Relaxed crystal structures

K2Ba10Si4O19 (P4/m), relaxed in r2SCAN:
{"group": "P4/m", "cell": {"a": 7.37, "c": 11.056}, "sites": [["K", "2g", 0, 0, 0.2432], ["Ba", "2h", 0.5, 0.5, 0.228], ["Ba", "4j", 0.3055, 0.1708, 0], ["Ba", "4k", 0.1667, 0.3015, 0.5], ["Si", "4i", 0, 0.5, 0.2541], ["O", "1a", 0, 0, 0], ["O", "1b", 0, 0, 0.5], ["O", "1c", 0.5, 0.5, 0], ["O", "8l", 0.1406, 0.6071, 0.3465], ["O", "8l", 0.1225, 0.3717, 0.1649]]}

K2Ba10Si4O18(O2) (P4/m), relaxed in r2SCAN:
{"group": "P4/m", "cell": {"a": 7.356, "c": 11.234}, "sites": [["K", "2g", 0, 0, 0.2694], ["Ba", "2h", 0.5, 0.5, 0.2262], ["Ba", "4j", 0.3064, 0.1741, 0], ["Ba", "4k", 0.1666, 0.3049, 0.5], ["Si", "4i", 0, 0.5, 0.2537], ["O", "2g", 0, 0, 0.0643], ["O", "1b", 0, 0, 0.5], ["O", "1c", 0.5, 0.5, 0], ["O", "8l", 0.1308, 0.6173, 0.3466], ["O", "8l", 0.1344, 0.3854, 0.1646]]}

Sr11Si4O19 (I-4m2), relaxed in r2SCAN:
{"group": "I-4m2", "cell": {"a": 10.849, "c": 9.281}, "sites": [["Sr", "8i", 0.206, 0, 0.1573], ["Sr", "8i", 0.2714, 0, 0.7607], ["Sr", "4f", 0, 0.5, -0.0153], ["Sr", "2b", 0, 0, 0.5], ["Si", "8g", 0.2894, 0.2894, 0], ["O", "16j", 0.3141, 0.1415, 0.9746], ["O", "16j", 0.3601, 0.3467, 0.1417], ["O", "2a", 0, 0, 0], ["O", "2c", 0, 0.5, 0.25], ["O", "2d", 0, 0.5, 0.75]]}

Ba9Sr2Si4O19 (I4mm), relaxed in r2SCAN:
{"group": "I4mm", "cell": {"a": 11.246, "c": 10.038}, "sites": [["Ba", "2a", 0, 0, 0], ["Ba", "8d", 0.2302, 0, 0.2886], ["Ba", "8d", 0.2713, 0, 0.7121], ["Sr", "4b", 0, 0.5, 0.4858], ["Si", "8c", 0.2149, 0.2149, 0.9854], ["O", "2a", 0, 0, 0.3275], ["O", "4b", 0, 0.5, 0.2387], ["O", "8c", 0.1527, 0.1527, 0.8533], ["O", "8c", 0.1563, 0.1563, 0.1183], ["O", "16e", 0.1414, 0.3155, 0.4841]]}

Ca11Si4O19 (Cm), relaxed in r2SCAN:
{"group": "Im", "cell": {"a": 10.402, "b": 10.396, "c": 8.874, "beta": 89.6}, "sites": [["Ca", "2a", 0.245, 0, 0.19], ["Ca", "2a", 0.8092, 0, 0.1759], ["Ca", "4b", 0.007, 0.2729, 0.7821], ["Ca", "2a", 0.2841, 0, 0.785], ["Ca", "2a", 0.7373, 0, 0.781], ["Ca", "4b", 0.0218, 0.2168, 0.1816], ["Ca", "2a", 0.512, 0, 0.0047], ["Ca", "2a", 0.5092, 0, 0.504], ["Ca", "2a", 0.015, 0, 0.4982], ["Si", "4b", 0.3003, 0.2889, -0.0043], ["Si", "4b", 0.7257, 0.2857, 0.006], ["O", "4b", 0.3256, 0.1342, 0.9967], ["O", "4b", 0.1463, 0.3193, -0.0087], ["O", "4b", 0.6958, 0.1315, 1.006], ["O", "4b", 0.8807, 0.3095, 0.0085], ["O", "4b", 0.3627, 0.3534, 0.1487], ["O", "4b", 0.3726, 0.3547, 0.8524], ["O", "4b", 0.6567, 0.3536, 0.1532], ["O", "4b", 0.6644, 0.3525, 0.8574], ["O", "2a", 0.021, 0, 0.1119], ["O", "2a", 0.5147, 0, 0.7526], ["O", "2a", 0.4811, 0, 0.253]]}

Rb2Ba22Si8O39 (P4/m), relaxed in r2SCAN:
{"group": "P4/m", "cell": {"a": 10.395, "c": 11.223}, "sites": [["Rb", "2g", 0, 0, 0.2498], ["Ba", "2h", 0.5, 0.5, 0.2309], ["Ba", "4i", 0, 0.5, 0.2432], ["Ba", "4j", 0.2458, 0.9359, 0], ["Ba", "4j", 0.7535, 0.4302, 0], ["Ba", "4k", 0.2406, 0.0666, 0.5], ["Ba", "4k", 0.7644, 0.5637, 0.5], ["Si", "8l", 0.2543, 0.2593, 0.2524], ["O", "1a", 0, 0, 0], ["O", "1b", 0, 0, 0.5], ["O", "1c", 0.5, 0.5, 0], ["O", "2e", 0, 0.5, 0], ["O", "2f", 0, 0.5, 0.5], ["O", "8l", 0.3797, 0.2781, 0.3412], ["O", "8l", 0.1291, 0.2589, 0.3412], ["O", "8l", 0.2451, 0.3795, 0.1578], ["O", "8l", 0.2687, 0.1293, 0.1705]]}

Rb2Ba10Si4O19 (P4/m), relaxed in r2SCAN:
{"group": "P4/m", "cell": {"a": 7.374, "c": 11.147}, "sites": [["Rb", "2g", 0, 0, 0.2464], ["Ba", "2h", 0.5, 0.5, 0.2268], ["Ba", "4j", 0.3064, 0.1712, 0], ["Ba", "4k", 0.1666, 0.3021, 0.5], ["Si", "4i", 0, 0.5, 0.2539], ["O", "1a", 0, 0, 0], ["O", "1b", 0, 0, 0.5], ["O", "1c", 0.5, 0.5, 0], ["O", "8l", 0.1383, 0.609, 0.3464], ["O", "8l", 0.1257, 0.376, 0.1646]]}

Ba4La6Si6O25 (Pm), relaxed in r2SCAN:
{"group": "P11m", "cell": {"a": 10.034, "b": 9.845, "c": 7.386, "gamma": 119.75}, "sites": [["La", "2c", 0.3333, 0.6667, 0.2472], ["La", "2c", 0.6877, 0.3566, 0.2462], ["La", "1a", 0.2686, 1.0136, 0], ["Ba", "1a", 0.0301, 0.2536, 0], ["Ba", "1a", 0.7758, 0.79, 0], ["La", "1b", 0.7212, 0.0181, 0.5], ["Ba", "1b", 0.997, 0.7633, 0.5], ["Ba", "1b", 0.2771, 0.2594, 0.5], ["Si", "1a", 0.4346, 0.3928, 0], ["Si", "1a", 0.6285, 0.0416, 0], ["Si", "1a", 0.9725, 0.5911, 0], ["Si", "1b", 0.6088, 0.6511, 0.5], ["Si", "1b", 0.3835, 0.982, 0.5], ["Si", "1b", 0.0502, 0.4212, 0.5], ["O", "1a", 0.3688, 0.5154, 0], ["O", "1a", 0.4859, 0.8611, 0], ["O", "1a", 0.158, 0.656, 0], ["O", "1b", 0.666, 0.5215, 0.5], ["O", "1b", 0.5368, 0.1565, 0.5], ["O", "1b", 0.8632, 0.3459, 0.5], ["O", "1a", 0.622, 0.4829, 0], ["O", "1a", 0.5587, 0.1606, 0], ["O", "1a", 0.8693, 0.3991, 0], ["O", "1b", 0.4204, 0.5601, 0.5], ["O", "1b", 0.4558, 0.8633, 0.5], ["O", "1b", 0.1458, 0.614, 0.5], ["O", "2c", 0.3835, 0.2814, 0.1787], ["O", "2c", 0.7332, 0.0822, 0.1834], ["O", "2c", 0.917, 0.639, 0.1844], ["O", "2c", 0.6679, 0.7711, 0.3285], ["O", "2c", 0.2775, 0.9428, 0.3212], ["O", "2c", 0.1132, 0.374, 0.3214], ["O", "1a", 0.0519, 0.0088, 0]]}

Ra24Si8O39(O2) (I4/m), no spin, relaxed in r2SCAN:
{"group": "I4/m", "cell": {"a": 10.648, "c": 23.197}, "sites": [["Ra", "4e", 0, 0, 0.1375], ["Ra", "4e", 0, 0, 0.3747], ["Ra", "8g", 0, 0.5, 0.1236], ["Ra", "8h", 0.2501, 0.9353, 0], ["Ra", "8h", 0.7493, 0.4334, 0], ["Ra", "16i", 0.2521, 0.0674, 0.2518], ["Si", "16i", 0.2512, 0.2493, 0.1251], ["O", "4e", 0, 0, 0.0312], ["O", "2b", 0, 0, 0.5], ["O", "4e", 0, 0, 0.2542], ["O", "4c", 0, 0.5, 0], ["O", "4d", 0, 0.5, 0.25], ["O", "16i", 0.3746, 0.2543, 0.168], ["O", "16i", 0.1277, 0.2446, 0.168], ["O", "16i", 0.2457, 0.3736, 0.0829], ["O", "16i", 0.2591, 0.1265, 0.0824]]}

Rb2Ba22Si8O39 (P4/m), relaxed in r2SCAN:
{"group": "P4/m", "cell": {"a": 7.356, "c": 22.322}, "sites": [["Rb", "2g", 0, 0, 0.1295], ["Ba", "2h", 0.5, 0.5, 0.1314], ["Ba", "2g", 0, 0, 0.3759], ["Ba", "2h", 0.5, 0.5, 0.3736], ["Ba", "4j", 0.3288, 0.1919, 0], ["Ba", "8l", 0.1815, 0.3137, 0.2492], ["Ba", "4k", 0.3167, 0.1834, 0.5], ["Si", "4i", 0, 0.5, 0.1218], ["Si", "4i", 0, 0.5, 0.3742], ["O", "1c", 0.5, 0.5, 0], ["O", "1d", 0.5, 0.5, 0.5], ["O", "2g", 0, 0, 0.2562], ["O", "2h", 0.5, 0.5, 0.2498], ["O", "1b", 0, 0, 0.5], ["O", "8l", 0.1136, 0.3655, 0.0758], ["O", "8l", 0.1406, 0.6093, 0.1658], ["O", "8l", 0.1305, 0.6213, 0.33], ["O", "8l", 0.1229, 0.3703, 0.4183]]}

Rb2Ba22Si8O39 (P2/m), relaxed in r2SCAN:
{"group": "P112/m", "cell": {"a": 7.273, "b": 7.272, "c": 22.68, "gamma": 90.61}, "sites": [["Rb", "2m", 0.3197, 0.1697, 0], ["Ba", "2m", 0.7949, 0.3384, 0], ["Ba", "2i", 0, 0, 0.1315], ["Ba", "2l", 0.5, 0.5, 0.1259], ["Ba", "2i", 0, 0, 0.3756], ["Ba", "2l", 0.5, 0.5, 0.3756], ["Ba", "4o", 0.1838, 0.3198, 0.2506], ["Ba", "4o", 0.6789, 0.1837, 0.2498], ["Ba", "2n", 0.3186, 0.1828, 0.5], ["Ba", "2n", 0.8176, 0.3188, 0.5], ["Si", "2j", 0, 0.5, 0.1254], ["Si", "2k", 0.5, 0, 0.1252], ["Si", "2j", 0, 0.5, 0.375], ["Si", "2k", 0.5, 0, 0.3755], ["O", "1g", 0.5, 0.5, 0], ["O", "1h", 0.5, 0.5, 0.5], ["O", "1b", 0, 0, 0.5], ["O", "2i", 0, 0, 0.2445], ["O", "2l", 0.5, 0.5, 0.2541], ["O", "4o", 0.1032, 0.3535, 0.082], ["O", "4o", 0.6411, 0.1233, 0.0844], ["O", "4o", 0.1437, 0.6084, 0.1699], ["O", "4o", 0.3809, 0.1339, 0.1698], ["O", "4o", 0.1246, 0.6317, 0.3316], ["O", "4o", 0.3698, 0.1239, 0.3322], ["O", "4o", 0.129, 0.3751, 0.4185], ["O", "4o", 0.6261, 0.1298, 0.4191]]}

Na8Al6Si6O25 (P23), relaxed in r2SCAN:
{"group": "P23", "cell": {"a": 8.882}, "sites": [["Na", "4e", 0.1452, 0.1452, 0.1452], ["Na", "4e", 0.7019, 0.7019, 0.7019], ["Al", "6g", 0.2491, 0, 0.5], ["Si", "6h", 0.2497, 0.5, 0], ["O", "12j", 0.1392, 0.1498, 0.4371], ["O", "12j", 0.6476, 0.6377, 0.9367], ["O", "1a", 0, 0, 0]]}
